Relaxed structures: Bi2SeO6

In Bi2SeO6, every Se atom was replaced by S or Te. Each began in the structure of Bi2SeO6, and the atoms and the lattice relaxed within its symmetry.

Bi2SeO6 (Ccce), relaxed in r2SCAN:
{"group": "Ccce", "origin": 2, "cell": {"a": 5.727, "b": 15.221, "c": 5.746}, "sites": [["Bi", "8f", 0, 0.0788, 0.25], ["O", "8h", 0.25, 0, 0.0114], ["O", "16i", 0.1569, 0.1803, 0.9063], ["Se", "4b", 0, 0.25, 0.75]]}

Bi2SeO6 (Ccce), relaxed in r2SCAN+D4:
{"group": "Ccce", "origin": 2, "cell": {"a": 5.709, "b": 15.184, "c": 5.727}, "sites": [["Bi", "8f", 0, 0.0789, 0.25], ["O", "8h", 0.25, 0, 0.0113], ["O", "16i", 0.1573, 0.1802, 0.9066], ["Se", "4b", 0, 0.25, 0.75]]}

Bi2SO6 (Ccce), relaxed in PBEsol:
{"group": "Ccce", "origin": 2, "cell": {"a": 5.732, "b": 14.424, "c": 5.75}, "sites": [["Bi", "8f", 0, 0.0828, 0.25], ["O", "8h", 0.25, 0, 0.0111], ["O", "16i", 0.145, 0.1864, 0.8946], ["S", "4b", 0, 0.25, 0.75]]}

Bi2SO6 (Ccce), relaxed in r2SCAN+D4:
{"group": "Ccce", "origin": 2, "cell": {"a": 5.734, "b": 14.389, "c": 5.754}, "sites": [["Bi", "8f", 0, 0.0826, 0.25], ["O", "8h", 0.25, 0, 0.0128], ["O", "16i", 0.144, 0.1866, 0.8935], ["S", "4b", 0, 0.25, 0.75]]}

Bi2TeO6 (Ccce), relaxed in PBEsol:
{"group": "Ccce", "origin": 2, "cell": {"a": 5.627, "b": 16.177, "c": 5.642}, "sites": [["Bi", "8f", 0, 0.0761, 0.25], ["O", "8h", 0.25, 0, 0.0085], ["O", "16i", 0.1767, 0.1754, 0.9254], ["Te", "4b", 0, 0.25, 0.75]]}

Bi2TeO6 (Ccce), relaxed in r2SCAN+D4:
{"group": "Ccce", "origin": 2, "cell": {"a": 5.636, "b": 16.147, "c": 5.652}, "sites": [["Bi", "8f", 0, 0.0757, 0.25], ["O", "8h", 0.25, 0, 0.0095], ["O", "16i", 0.1748, 0.1758, 0.9235], ["Te", "4b", 0, 0.25, 0.75]]}

Bi2TeO6 (Ccce), held on the lattice of Bi2SeO6, relaxed in r2SCAN:
{"group": "Ccce", "origin": 2, "cell": {"a": 5.727, "b": 15.22, "c": 5.746}, "sites": [["Bi", "8f", 0, 0.0757, 0.25], ["O", "8h", 0.25, 0, 0.013], ["O", "16i", 0.1731, 0.1731, 0.9215], ["Te", "4b", 0, 0.25, 0.75]]}

Bi2TeO6 (Ccce), held on the lattice of Bi2SeO6, relaxed in PBEsol:
{"group": "Ccce", "origin": 2, "cell": {"a": 5.706, "b": 15.209, "c": 5.723}, "sites": [["Bi", "8f", 0, 0.0761, 0.25], ["O", "8h", 0.25, 0, 0.0115], ["O", "16i", 0.1751, 0.1725, 0.9236], ["Te", "4b", 0, 0.25, 0.75]]}

Bi2TeO6 (Ccce), held on the lattice of Bi2SeO6, relaxed in r2SCAN+D4:
{"group": "Ccce", "origin": 2, "cell": {"a": 5.709, "b": 15.184, "c": 5.727}, "sites": [["Bi", "8f", 0, 0.0758, 0.25], ["O", "8h", 0.25, 0, 0.0127], ["O", "16i", 0.1736, 0.173, 0.922], ["Te", "4b", 0, 0.25, 0.75]]}
